Relaxed structures: P63/mmc Tb(0001) on P63/mcm Hf5Si3(10-11)

12 cells of Tb(0001) on 2 of Hf5Si3(10-11), with [5-4-10] along [11-2-3]; the film is strained by +1.2% and −1.6% in the plane and +0.2% along its normal. The learned potential PET-MAD placed the film on the substrate, for up to three pairs of terminations. DFT then relaxed up to 6 Å on each side of the interface, with the rest of the substrate held and the rest of the film rigid, and the same atoms of each slab alone.

The interface (Hf60Si36Tb60), relaxed in r2SCAN+rVV10:
156
Lattice="-3.9229 8.7142 0 -11.7687 -8.7142 0 0 0 40.32" pbc="T T F"
Hf -11.585 -3.319 7.334
Hf -7.662 5.395 7.334
Si -13.338 -1.383 7.612
Si -5.493 -1.383 7.612
Hf -8.86 -5.023 8.243
Hf -4.937 3.691 8.243
Hf -10.954 -0.578 8.396
Hf -3.108 -0.578 8.396
Si -6.265 -4.1 8.542
Hf -7.963 -1.874 8.499
Si -2.342 4.614 8.542
Hf -4.04 6.84 8.499
Si -8.685 0.642 9.177
Si -0.839 0.642 9.177
Hf -13.762 0.699 9.171
Hf -5.916 0.699 9.171
Hf -11.772 -5.379 9.328
Hf -7.849 3.335 9.328
Si -10.228 -3.049 9.579
Si -6.305 5.665 9.579
Hf -10.795 2.039 10.19
Hf -2.949 2.039 10.19
Hf -12.742 -2.348 10.252
Hf -4.897 -2.348 10.252
Si -9.395 -5.935 10.786
Hf -7.833 -3.619 10.822
Si -5.472 2.779 10.786
Hf -3.91 5.095 10.822
Si -14.885 -0.992 11.156
Si -7.039 -0.992 11.156
Hf -9.797 -1.042 11.288
Hf -1.951 -1.042 11.288
Hf -11.768 -7.066 11.593
Hf -7.845 1.648 11.593
Si -13.302 -4.788 11.672
Si -9.379 3.927 11.672
Hf -10.785 -4.063 12.288
Hf -12.77 0.321 12.267
Hf -4.924 0.321 12.267
Hf -6.862 4.651 12.288
Si -10.237 1.041 12.882
Si -2.391 1.041 12.882
Hf -7.846 -5.356 12.994
Hf -3.923 3.358 12.994
Hf -13.75 -2.736 13.348
Si -8.705 -2.736 13.348
Hf -5.904 -2.736 13.348
Si -4.782 5.978 13.348
Hf -7.846 -0.116 13.703
Hf -3.923 8.598 13.703
Si -10.237 -6.513 13.814
Si -6.314 2.201 13.814
Hf -12.759 -5.76 14.426
Hf -10.782 -1.411 14.425
Hf -2.939 -1.419 14.449
Hf -8.831 2.96 14.425
Si -13.31 -0.677 14.995
Si -5.469 -0.688 15.011
Hf -11.77 1.635 15.103
Hf -3.942 1.649 15.122
Hf -9.798 -4.449 15.45
Hf -5.877 4.273 15.48
Si -3.104 4.264 15.543
Si -7.016 -4.469 15.561
Hf -7.845 -1.863 15.862
Si -9.371 0.504 15.901
Si -1.54 0.517 15.908
Hf -3.919 6.874 15.885
Hf -10.766 -7.491 16.516
Hf -12.779 -3.125 16.543
Hf -6.854 1.232 16.502
Hf -4.937 -3.123 16.589
Si -10.235 -2.413 17.115
Hf -11.772 -0.108 17.211
Hf -3.95 -0.086 17.233
Si -6.323 6.333 17.17
Si -8.654 -6.132 17.549
Hf -9.813 2.558 17.611
Si -4.786 2.604 17.614
Hf -2.034 2.551 17.611
Si -14.129 -1.276 18.142
Si -6.333 -1.316 18.131
Hf -7.993 -3.571 18.205
Hf -4.025 5.193 18.181
Hf -10.872 -4.913 18.456
Hf -8.829 -0.428 18.54
Hf -0.946 -0.343 18.516
Hf -6.972 3.853 18.575
Si -13.3 -4.104 19.219
Si -5.543 -4.074 19.348
Hf -11.643 -1.869 19.36
Hf -3.87 -1.871 19.442
Hf -13.708 0.939 19.503
Hf -5.952 0.921 19.508
Si -10.938 0.875 19.558
Si -3.131 0.831 19.661
Tb -4.385 3.472 20.814
Tb -7.621 -5.475 20.985
Tb -1.097 2.286 21.047
Tb -7.216 -1.892 21.085
Tb -8.428 1.735 21.139
Tb -13.952 -2.214 21.319
Tb -10.559 -3.847 21.589
Tb -5.297 7.32 21.57
Tb -7.824 4.925 21.829
Tb -10.962 -0.399 22.081
Tb -4.388 -0.053 22.075
Tb -14.089 1.112 22.387
Tb -5.921 2.181 24.164
Tb -2.973 4.242 24.163
Tb -8.481 -3.694 24.311
Tb -9.235 3.404 24.383
Tb -8.629 -0.132 24.466
Tb -2.428 0.699 24.458
Tb -11.474 -5.767 24.566
Tb -11.834 -2.278 24.558
Tb -5.498 -1.687 24.564
Tb -14.99 -0.885 24.599
Tb -11.995 1.458 24.648
Tb -6.123 5.721 24.568
Tb -10.551 -3.999 27.247
Tb -13.82 -2.547 27.247
Tb -7.609 -1.821 27.247
Tb -10.878 -0.368 27.247
Tb -4.667 0.358 27.247
Tb -14.147 1.084 27.247
Tb -7.936 1.81 27.247
Tb -1.725 2.537 27.247
Tb -11.205 3.263 27.247
Tb -4.994 3.989 27.247
Tb -8.263 5.441 27.247
Tb -5.321 7.62 27.247
Tb -11.414 -5.903 30.114
Tb -8.472 -3.725 30.114
Tb -11.741 -2.272 30.114
Tb -5.53 -1.546 30.114
Tb -15.01 -0.82 30.114
Tb -8.799 -0.094 30.114
Tb -2.587 0.633 30.114
Tb -12.068 1.359 30.114
Tb -5.856 2.085 30.114
Tb -9.126 3.537 30.114
Tb -2.914 4.263 30.114
Tb -6.183 5.716 30.114
Tb -10.549 -3.988 32.853
Tb -13.818 -2.536 32.853
Tb -7.607 -1.809 32.853
Tb -10.876 -0.357 32.853
Tb -4.665 0.369 32.853
Tb -14.145 1.095 32.853
Tb -7.934 1.822 32.853
Tb -1.723 2.548 32.853
Tb -11.203 3.274 32.853
Tb -4.992 4 32.853
Tb -8.261 5.452 32.853
Tb -5.319 7.631 32.853

The strained slab of P63/mmc Tb(0001) alone (Tb60), relaxed in r2SCAN+rVV10:
60
Lattice="-3.9229 8.7142 0 -11.7687 -8.7142 0 0 0 25.6" pbc="T T F"
Tb -10.528 -4.012 7.193
Tb -13.798 -2.559 7.195
Tb -7.587 -1.832 7.195
Tb -10.855 -0.381 7.193
Tb -4.646 0.348 7.193
Tb -14.12 1.069 7.207
Tb -7.916 1.799 7.198
Tb -1.705 2.524 7.191
Tb -11.181 3.251 7.195
Tb -4.973 3.975 7.196
Tb -8.242 5.433 7.193
Tb -5.298 7.609 7.194
Tb -11.395 -5.908 9.939
Tb -8.453 -3.728 9.94
Tb -11.722 -2.275 9.94
Tb -5.51 -1.549 9.941
Tb -14.991 -0.824 9.942
Tb -8.78 -0.097 9.941
Tb -2.57 0.629 9.94
Tb -12.047 1.354 9.942
Tb -5.837 2.08 9.941
Tb -9.107 3.538 9.94
Tb -2.893 4.259 9.939
Tb -6.164 5.712 9.94
Tb -10.53 -3.992 12.804
Tb -13.8 -2.54 12.804
Tb -7.588 -1.814 12.804
Tb -10.857 -0.361 12.804
Tb -4.646 0.365 12.804
Tb -14.126 1.091 12.804
Tb -7.915 1.817 12.804
Tb -1.704 2.543 12.804
Tb -11.184 3.269 12.804
Tb -4.973 3.996 12.804
Tb -8.242 5.448 12.804
Tb -5.3 7.627 12.804
Tb -11.393 -5.896 15.671
Tb -8.451 -3.718 15.671
Tb -11.72 -2.266 15.671
Tb -5.509 -1.539 15.671
Tb -14.989 -0.813 15.671
Tb -8.778 -0.087 15.671
Tb -2.567 0.639 15.671
Tb -12.047 1.365 15.671
Tb -5.836 2.092 15.671
Tb -9.105 3.544 15.671
Tb -2.893 4.27 15.671
Tb -6.163 5.722 15.671
Tb -10.528 -3.981 18.41
Tb -13.797 -2.529 18.41
Tb -7.586 -1.803 18.41
Tb -10.855 -0.35 18.41
Tb -4.644 0.376 18.41
Tb -14.124 1.102 18.41
Tb -7.913 1.828 18.41
Tb -1.702 2.554 18.41
Tb -11.182 3.28 18.41
Tb -4.971 4.007 18.41
Tb -8.24 5.459 18.41
Tb -5.298 7.638 18.41

The interface (Hf60Si36Tb60), relaxed in r2SCAN+rVV10:
156
Lattice="-3.9229 8.7142 0 -11.7687 -8.7142 0 0 0 40.32" pbc="T T F"
Hf -8.777 -5.093 7.437
Hf -4.854 3.621 7.437
Hf -7.783 -1.857 7.835
Hf -3.86 6.858 7.835
Si -6.31 -4.177 7.853
Si -2.387 4.537 7.853
Si -8.589 0.679 8.314
Si -0.743 0.679 8.314
Hf -11.746 -5.371 8.402
Hf -13.703 0.719 8.377
Hf -5.857 0.719 8.377
Hf -7.823 3.343 8.402
Si -10.193 -3.138 8.683
Si -6.27 5.577 8.683
Hf -12.757 -2.307 9.345
Hf -4.911 -2.307 9.345
Hf -10.786 2.002 9.316
Hf -2.94 2.002 9.316
Si -9.396 -5.915 9.951
Hf -7.844 -3.591 10.046
Si -5.473 2.799 9.951
Hf -3.921 5.123 10.046
Si -14.861 -0.99 10.348
Hf -9.814 -1.015 10.326
Si -7.015 -0.99 10.348
Hf -1.969 -1.015 10.326
Hf -11.759 -7.058 10.738
Hf -7.836 1.657 10.738
Si -13.299 -4.772 10.762
Si -9.376 3.942 10.762
Hf -10.793 -4.042 11.427
Hf -12.763 0.316 11.434
Hf -4.917 0.316 11.434
Hf -6.87 4.673 11.427
Si -10.231 1.048 12.027
Si -2.385 1.048 12.027
Hf -7.834 -5.344 12.153
Hf -3.912 3.37 12.153
Hf -13.741 -2.734 12.487
Si -8.701 -2.723 12.5
Hf -5.895 -2.734 12.487
Si -4.778 5.991 12.5
Hf -7.846 -0.116 12.85
Hf -3.923 8.598 12.85
Si -10.237 -6.513 12.961
Si -6.314 2.201 12.961
Hf -12.759 -5.782 13.548
Hf -8.836 2.932 13.548
Hf -10.778 -1.398 13.57
Hf -2.932 -1.398 13.57
Si -13.301 -0.667 14.157
Si -5.455 -0.667 14.157
Hf -3.925 1.643 14.28
Hf -11.764 1.65 14.26
Si -6.975 -4.458 14.647
Hf -9.783 -4.444 14.621
Hf -5.901 4.288 14.636
Si -3.08 4.252 14.64
Hf -7.866 -1.835 14.975
Hf -3.953 6.88 14.959
Si -9.377 0.502 15.081
Si -1.547 0.497 15.096
Hf -10.792 -7.474 15.627
Hf -12.77 -3.119 15.668
Hf -6.862 1.226 15.675
Hf -4.942 -3.123 15.785
Si -10.264 -2.414 16.318
Hf -11.752 -0.076 16.383
Si -6.358 6.345 16.351
Hf -3.918 -0.026 16.492
Si -8.716 -6.157 16.72
Si -4.805 2.603 16.731
Hf -9.84 2.526 16.806
Hf -1.982 2.53 16.826
Hf -7.846 -3.562 17.117
Si -14.148 -1.2 17.089
Si -6.332 -1.155 17.149
Hf -3.947 5.195 17.104
Hf -10.866 -4.868 17.706
Hf -8.869 -0.496 17.785
Hf -1.02 -0.476 17.782
Hf -6.879 3.89 17.81
Si -13.387 -4.04 18.411
Hf -11.814 -1.84 18.631
Hf -4.082 -1.88 18.697
Hf -13.826 0.915 18.673
Si -9.434 4.474 18.668
Hf -5.947 0.952 18.767
Si -11.046 0.741 18.898
Si -3.088 0.788 19.12
Hf -7.915 -5.389 19.266
Si -9.525 -3.186 19.34
Hf -4 3.422 19.282
Si -5.442 5.835 19.344
Hf -7.003 -2.089 19.613
Hf -14.661 -1.797 19.703
Tb -8.964 1.905 20.431
Tb -12.173 -7.572 20.87
Tb -12.27 -3.857 21.088
Tb -6.421 3.814 21.288
Tb -2.809 -1.242 21.448
Tb -12.514 -0.03 21.461
Tb -9.41 -1.49 21.569
Tb -5.686 -3.627 21.654
Tb -9.373 -5.315 21.785
Tb -6.062 0.102 21.793
Tb -3.386 2.221 21.985
Tb -3.804 5.548 22.025
Tb -7.513 1.942 24.206
Tb -10.773 3.273 24.239
Tb -12.872 -5.873 24.265
Tb -13.268 -2.364 24.327
Tb -7.165 -1.788 24.327
Tb -7.668 5.59 24.332
Tb -4.821 7.885 24.305
Tb -10.421 -0.115 24.434
Tb -10.129 -3.687 24.461
Tb -4.178 0.389 24.513
Tb -13.778 1.27 24.453
Tb -4.588 4.014 24.616
Tb -11.822 -7.746 27.168
Tb -8.88 -5.567 27.168
Tb -12.149 -4.115 27.168
Tb -5.938 -3.389 27.168
Tb -9.207 -1.936 27.168
Tb -2.995 -1.21 27.168
Tb -12.476 -0.484 27.168
Tb -6.264 0.242 27.168
Tb -9.534 1.695 27.168
Tb -3.322 2.421 27.168
Tb -6.591 3.873 27.168
Tb -3.649 6.052 27.168
Tb -10.069 -3.84 30.035
Tb -13.338 -2.388 30.035
Tb -7.127 -1.662 30.035
Tb -10.396 -0.209 30.035
Tb -4.185 0.517 30.035
Tb -13.665 1.243 30.035
Tb -7.454 1.969 30.035
Tb -1.243 2.695 30.035
Tb -10.723 3.421 30.035
Tb -4.512 4.148 30.035
Tb -7.781 5.6 30.035
Tb -4.839 7.778 30.035
Tb -11.82 -7.735 32.773
Tb -8.878 -5.556 32.773
Tb -12.147 -4.104 32.773
Tb -5.936 -3.378 32.773
Tb -9.205 -1.925 32.773
Tb -2.993 -1.199 32.773
Tb -12.474 -0.473 32.773
Tb -6.263 0.253 32.773
Tb -9.532 1.706 32.773
Tb -3.32 2.432 32.773
Tb -6.589 3.884 32.773
Tb -3.647 6.063 32.773

The interface (Hf60Si36Tb60), relaxed in r2SCAN+rVV10:
156
Lattice="-3.9229 8.7142 0 -11.7687 -8.7142 0 0 0 40.32" pbc="T T F"
Si -8.719 0.913 7.458
Si -0.873 0.913 7.458
Hf -11.89 -5.22 7.749
Hf -13.945 0.545 7.748
Hf -6.099 0.545 7.748
Hf -7.967 3.494 7.749
Si -10.235 -3.147 8.042
Si -6.312 5.567 8.042
Hf -10.803 1.964 8.669
Hf -2.957 1.964 8.669
Hf -7.724 -3.551 8.944
Hf -12.569 -2.261 8.869
Hf -4.723 -2.261 8.869
Hf -3.801 5.163 8.944
Si -9.416 -5.854 8.982
Si -5.493 2.86 8.982
Hf -9.711 -0.956 9.463
Hf -1.866 -0.956 9.463
Si -14.832 -1.067 9.71
Si -6.986 -1.067 9.71
Hf -11.755 -7.037 9.952
Si -13.319 -4.733 9.969
Hf -7.832 1.678 9.952
Si -9.396 3.981 9.969
Hf -10.798 -4.056 10.695
Hf -12.77 0.349 10.654
Hf -4.924 0.349 10.654
Hf -6.875 4.658 10.695
Si -10.233 1.035 11.241
Si -2.387 1.035 11.241
Hf -7.852 -5.316 11.274
Hf -3.929 3.398 11.274
Si -8.663 -2.691 11.598
Si -4.74 6.023 11.598
Hf -13.738 -2.754 11.734
Hf -5.892 -2.754 11.734
Hf -7.857 -0.081 12.088
Hf -3.934 8.633 12.088
Si -10.227 -6.49 12.169
Si -6.304 2.224 12.169
Hf -12.759 -5.782 12.739
Hf -8.836 2.932 12.739
Hf -10.778 -1.398 12.76
Hf -2.932 -1.398 12.76
Si -13.301 -0.667 13.348
Si -5.455 -0.667 13.348
Hf -11.769 1.65 13.459
Hf -3.923 1.65 13.459
Hf -9.787 -4.444 13.813
Si -6.987 -4.444 13.813
Hf -5.865 4.27 13.813
Si -3.064 4.27 13.813
Hf -7.846 -1.824 14.168
Hf -3.923 6.89 14.168
Si -9.385 0.481 14.301
Si -1.54 0.466 14.3
Hf -10.786 -7.49 14.899
Hf -12.762 -3.111 14.876
Hf -4.923 -3.096 14.878
Hf -6.859 1.232 14.915
Si -10.252 -2.373 15.477
Si -6.322 6.336 15.508
Hf -11.78 -0.082 15.601
Hf -3.939 -0.111 15.586
Hf -9.848 2.561 15.899
Hf -1.958 2.574 15.866
Si -8.687 -6.165 15.973
Si -4.727 2.518 16.015
Hf -7.872 -3.55 16.325
Hf -3.927 5.153 16.325
Si -14.144 -1.233 16.386
Si -6.305 -1.221 16.413
Hf -10.767 -4.781 16.927
Hf -6.861 3.911 16.893
Hf -8.85 -0.506 16.987
Hf -0.982 -0.518 17.035
Si -13.273 -4.108 17.522
Si -9.394 4.655 17.48
Hf -11.775 -1.752 17.858
Hf -3.94 -1.749 17.935
Si -3.095 0.894 17.944
Hf -13.736 0.843 17.997
Si -10.938 0.844 18.119
Hf -5.875 0.863 18.086
Si -9.404 -3.009 18.626
Hf -3.736 3.412 18.605
Si -5.456 5.671 18.577
Hf -7.647 -5.269 18.666
Hf -12.61 -6.612 18.833
Hf -8.66 2.151 18.79
Hf -14.613 -2.229 18.957
Hf -6.883 -2.083 18.971
Si -10.166 -5.673 19.514
Si -6.212 3.2 19.46
Hf -11.985 -3.804 19.848
Hf -8.29 4.832 19.833
Tb -9.501 -0.638 20.515
Tb -3.256 0.816 20.887
Tb -12.425 1.341 21.039
Tb -3.845 8.336 21.24
Tb -8.712 -3.837 21.445
Tb -6.033 5.576 21.474
Tb -6.71 1.486 21.559
Tb -3.011 4.413 21.6
Tb -12.63 -1.78 21.749
Tb -5.497 -1.69 21.686
Tb -9.704 3.071 21.81
Tb -11.957 -6.072 21.877
Tb -11.072 -0.166 24.139
Tb -11.015 -3.856 24.172
Tb -7.915 -1.711 24.173
Tb -1.821 -0.975 24.154
Tb -10.463 -7.649 24.278
Tb -4.629 -3.391 24.262
Tb -7.743 -5.386 24.428
Tb -4.957 0.341 24.355
Tb -2.155 2.542 24.443
Tb -5.368 3.914 24.377
Tb -14.376 -2.497 24.452
Tb -8.281 1.753 24.552
Tb -11.778 -5.864 27.117
Tb -8.836 -3.685 27.117
Tb -12.105 -2.233 27.117
Tb -5.894 -1.507 27.117
Tb -9.163 -0.055 27.117
Tb -2.952 0.672 27.117
Tb -12.432 1.398 27.117
Tb -6.221 2.124 27.117
Tb -9.49 3.576 27.117
Tb -3.279 4.303 27.117
Tb -6.548 5.755 27.117
Tb -3.606 7.934 27.117
Tb -10.589 -7.591 29.984
Tb -7.646 -5.412 29.984
Tb -10.915 -3.96 29.984
Tb -4.704 -3.234 29.984
Tb -14.185 -2.507 29.984
Tb -7.973 -1.781 29.984
Tb -1.762 -1.055 29.984
Tb -11.242 -0.329 29.984
Tb -5.031 0.397 29.984
Tb -8.3 1.85 29.984
Tb -2.089 2.576 29.984
Tb -5.358 4.028 29.984
Tb -11.78 -5.875 32.723
Tb -8.838 -3.696 32.723
Tb -12.107 -2.244 32.723
Tb -5.896 -1.518 32.723
Tb -9.165 -0.065 32.723
Tb -2.954 0.661 32.723
Tb -12.434 1.387 32.723
Tb -6.223 2.113 32.723
Tb -9.492 3.565 32.723
Tb -3.281 4.292 32.723
Tb -6.55 5.744 32.723
Tb -3.607 7.922 32.723
